Relaxed structures: Pnma SnSe(100) on P21/c LaVO4(001)

5 cells of SnSe(100) on 2 of LaVO4(001), with [02-1] along [110]; the film is strained by +5.0% and −2.1% in the plane and −0.5% along its normal. The learned potential PET-MAD placed the film on the substrate, for up to three pairs of terminations. DFT then relaxed up to 6 Å on each side of the interface, with the rest of the substrate held and the rest of the film rigid, and the same atoms of each slab alone.

The interface (24 La, 96 O, 40 Se, 40 Sn and 24 V atoms), relaxed in r2SCAN+rVV10:
224
Lattice="6.707 7.2579 0 -6.707 7.2579 0 0 0 56" pbc="T T F"
O -2.908 4.621 6.92
O 3.799 4.621 6.92
O -3.353 8.714 7.512
O 3.354 8.714 7.512
O -5.263 6.176 7.59
O 1.444 6.176 7.59
V -4.222 4.872 7.956
V 2.485 4.872 7.956
O 1.301 3.582 8.143
O 1.301 10.84 8.143
La -0.949 4.83 8.331
La -0.949 12.088 8.331
O -1.069 7.222 8.37
O 5.638 7.222 8.37
La -5.513 8.424 8.68
V -2.248 8.444 8.714
La 1.194 8.424 8.68
V 4.459 8.444 8.714
O -1.227 2.527 9.111
O -1.227 9.785 9.111
O -3.287 5.187 9.374
O 3.42 5.187 9.374
O -3.272 8.135 10.055
O 3.435 8.135 10.055
O -5.638 6.583 10.335
O 1.069 6.583 10.335
O 0.88 2.116 10.915
O -0.974 4.795 10.862
O 0.88 9.374 10.915
O -0.974 12.053 10.862
V -0.032 6.09 11.51
V -0.032 13.347 11.51
La -3.424 6.136 11.604
La 3.283 6.136 11.604
O 3.136 3.654 11.845
O 3.135 10.912 11.845
O -1.179 7.292 11.925
O 5.528 7.292 11.925
La -1.366 2.502 12.003
La -1.366 9.759 12.003
V 1.964 2.448 12.188
V 1.964 9.706 12.188
O 1.052 5.652 12.73
O 1.052 12.91 12.73
O -3.808 8.386 12.754
O 2.899 8.386 12.754
O 0.87 2.857 13.414
O 0.87 10.115 13.414
O -1.413 4.401 13.634
O -1.413 11.659 13.634
O -3.443 6.13 14.294
O 3.265 6.13 14.294
O -1.595 8.864 14.318
O 5.112 8.864 14.318
V -2.491 4.827 14.876
V 4.216 4.827 14.876
La 0.826 4.766 15.037
La 0.826 12.023 15.037
O -6.046 7.24 15.179
O 0.661 7.24 15.179
O 3.056 3.611 15.257
O 3.056 10.869 15.257
La -3.817 8.395 15.4
La 2.89 8.395 15.4
V -0.5 1.198 15.561
V -0.5 8.456 15.561
O 0.452 2.501 16.143
O -1.395 5.235 16.119
O 0.452 9.759 16.143
O -1.395 12.493 16.119
O -1.578 8.03 16.803
O 5.13 8.03 16.803
O -3.86 6.486 17.023
O 2.847 6.486 17.023
O 0.817 4.757 17.683
O -4.042 9.281 17.707
O 2.665 9.281 17.707
O 0.817 12.015 17.683
V -4.938 6.06 18.265
V 1.769 6.06 18.265
La -1.621 6.121 18.426
La 5.086 6.121 18.426
O -1.786 3.647 18.569
O -6.099 7.276 18.647
O 0.608 7.276 18.647
O -1.786 10.905 18.569
La 0.443 2.492 18.79
La 0.443 9.75 18.79
V -2.947 9.689 18.951
V 3.76 9.689 18.951
O -3.843 5.652 19.509
O 2.865 5.652 19.509
O -1.995 8.386 19.532
O 4.712 8.386 19.532
O -4.025 10.115 20.193
O 2.682 10.115 20.193
O 0.4 4.401 20.412
O 0.4 11.659 20.412
O 0.217 1.606 21.097
O -1.63 6.13 21.073
O 5.077 6.13 21.073
O 0.217 8.864 21.097
V -0.673 4.824 21.65
V -0.67 12.086 21.652
La -4.045 4.785 21.831
La 2.668 4.787 21.828
O -4.244 7.259 21.923
O 2.47 7.265 21.931
O -1.833 3.61 22.011
O -1.831 10.873 22.008
La -2.003 8.361 22.175
La 4.707 8.368 22.203
V -5.406 8.458 22.327
V 1.301 8.462 22.33
O 2.197 2.533 22.942
O 0.431 5.205 22.898
O 0.432 12.471 22.903
O 2.195 9.788 22.97
O 0.227 0.71 23.536
O 0.212 7.956 23.517
O -2.202 6.321 23.764
O 4.532 6.341 23.768
O -2.233 9.244 24.382
O 4.484 9.255 24.441
O 2.514 4.734 24.798
O -4.224 4.73 24.851
V 3.543 6.077 25.137
V -3.174 6.067 25.152
La 0.103 6.1 25.174
La 0.129 13.352 25.206
La 2.14 2.433 25.494
O -0.084 3.661 25.493
O -4.34 7.308 25.492
O 2.368 7.304 25.46
La 2.11 9.669 25.545
O -0.103 10.922 25.482
V -1.271 9.641 25.74
V -1.261 2.409 25.793
O -0.258 1.105 26.241
O -0.228 8.364 26.197
O -2.034 5.816 26.341
O 4.673 5.866 26.355
O -2.562 2.792 26.842
O -2.552 9.961 26.796
Sn -3.119 4.282 28.785
Sn 4.724 7.234 28.834
Sn 0.792 5.77 28.919
Sn -4.575 8.58 28.914
Sn -0.675 10.141 29.028
Se 0.674 13.462 28.984
Se 1.999 9.148 29.053
Se -0.541 3.371 29.237
Se 3.368 4.794 29.231
Se -1.993 7.665 29.235
Se 0.702 6.294 31.532
Se -3.324 4.744 31.584
Se 4.736 7.705 31.575
Se -4.677 9.111 31.553
Se -0.66 10.602 31.691
Sn 2.148 8.707 31.783
Sn 0.802 12.998 31.761
Sn -0.575 2.841 31.923
Sn 3.424 4.311 31.912
Sn -1.951 7.167 31.911
Sn 1.131 4.566 34.566
Sn 5.155 6.018 34.566
Sn -4.234 7.47 34.566
Sn -0.21 8.921 34.566
Sn 3.814 10.373 34.566
Se -0.118 1.16 34.898
Se -1.459 5.514 34.898
Se 2.565 6.966 34.898
Se -2.801 9.869 34.898
Se 1.224 11.321 34.898
Se 1.226 4.062 37.276
Se -4.139 6.965 37.276
Se -0.115 8.417 37.276
Se 3.909 9.869 37.276
Se -1.456 12.772 37.276
Sn -0.205 1.66 37.609
Sn -1.547 6.015 37.609
Sn 2.478 7.466 37.609
Sn -2.888 10.369 37.609
Sn 1.136 11.821 37.609
Sn -3.247 4.22 40.28
Sn 0.777 5.672 40.28
Sn 4.801 7.124 40.28
Sn -4.589 8.575 40.28
Sn -0.564 10.027 40.28
Se -0.654 3.276 40.615
Se 3.37 4.728 40.615
Se -1.995 7.631 40.615
Se 2.029 9.083 40.615
Se 0.687 13.438 40.615
Se -3.339 4.73 42.989
Se 0.685 6.181 42.989
Se 4.71 7.633 42.989
Se -4.68 9.084 42.989
Se -0.656 10.536 42.989
Sn -0.567 2.772 43.324
Sn 3.458 4.224 43.324
Sn -1.908 7.127 43.324
Sn 2.116 8.579 43.324
Sn 0.775 12.934 43.324
Sn 1.098 4.491 46.094
Sn 5.123 5.943 46.094
Sn -4.267 7.394 46.094
Sn -0.243 8.846 46.094
Sn 3.781 10.298 46.094
Se -0.165 1.121 46.367
Se -1.506 5.476 46.367
Se 2.518 6.927 46.367
Se -2.847 9.83 46.367
Se 1.177 11.282 46.367
Se 1.17 4.018 48.778
Se -4.196 6.921 48.778
Se -0.171 8.373 48.778
Se 3.853 9.824 48.778
Se -1.513 12.727 48.778
Sn -0.223 1.568 49.05
Sn -1.564 5.923 49.05
Sn 2.46 7.375 49.05
Sn -2.906 10.278 49.05
Sn 1.119 11.729 49.05

The strained slab of Pnma SnSe(100) alone (40 Se and 40 Sn atoms), relaxed in r2SCAN+rVV10:
80
Lattice="6.707 7.2579 0 -6.707 7.2579 0 0 0 33.6" pbc="T T F"
Sn -3.252 4.331 6.735
Sn 0.772 5.782 6.735
Sn 4.796 7.233 6.735
Sn -4.593 8.685 6.735
Sn -0.569 10.137 6.736
Se -0.615 3.355 7
Se 3.409 4.806 7
Se -1.956 7.709 7
Se 2.068 9.161 6.999
Se 0.727 13.515 7
Se -3.302 4.807 9.402
Se 0.722 6.259 9.402
Se 4.746 7.71 9.402
Se -4.644 9.161 9.402
Se -0.619 10.613 9.402
Sn -0.552 2.878 9.69
Sn 3.472 4.33 9.69
Sn -1.893 7.233 9.69
Sn 2.131 8.685 9.69
Sn 0.79 13.04 9.69
Sn -2.888 3.137 12.425
Sn 1.136 4.589 12.425
Sn 5.161 6.04 12.425
Sn -4.229 7.492 12.425
Sn -0.205 8.944 12.425
Se -0.113 1.182 12.757
Se -1.454 5.537 12.757
Se 2.57 6.988 12.757
Se -2.796 9.892 12.757
Se 1.229 11.343 12.757
Se 1.232 4.085 15.135
Se -4.134 6.988 15.135
Se -0.11 8.44 15.135
Se 3.914 9.891 15.135
Se -1.451 12.794 15.135
Sn -0.2 1.682 15.468
Sn -1.541 6.037 15.468
Sn 2.483 7.489 15.468
Sn -2.883 10.392 15.468
Sn 1.142 11.843 15.468
Sn -3.242 4.243 18.139
Sn 0.782 5.694 18.139
Sn 4.806 7.146 18.139
Sn -4.584 8.598 18.139
Sn -0.559 10.049 18.139
Se -0.649 3.299 18.474
Se 3.375 4.751 18.474
Se -1.99 7.654 18.474
Se 2.034 9.105 18.474
Se 0.693 13.46 18.474
Se -3.334 4.752 20.848
Se 0.691 6.204 20.848
Se 4.715 7.655 20.848
Se -4.675 9.107 20.848
Se -0.651 10.558 20.848
Sn -0.561 2.795 21.183
Sn 3.463 4.247 21.183
Sn -1.903 7.15 21.183
Sn 2.121 8.601 21.183
Sn 0.78 12.956 21.183
Sn 1.104 4.514 23.953
Sn 5.128 5.965 23.953
Sn -4.262 7.417 23.953
Sn -0.238 8.868 23.953
Sn 3.786 10.32 23.953
Se -0.159 1.143 24.226
Se -1.501 5.498 24.226
Se 2.523 6.95 24.226
Se -2.842 9.853 24.226
Se 1.182 11.304 24.226
Se 1.175 4.04 26.637
Se -4.19 6.944 26.637
Se -0.166 8.395 26.637
Se 3.858 9.847 26.637
Se -1.507 12.75 26.637
Sn -0.217 1.591 26.909
Sn -1.559 5.946 26.909
Sn 2.465 7.397 26.909
Sn -2.9 10.3 26.909
Sn 1.124 11.752 26.909
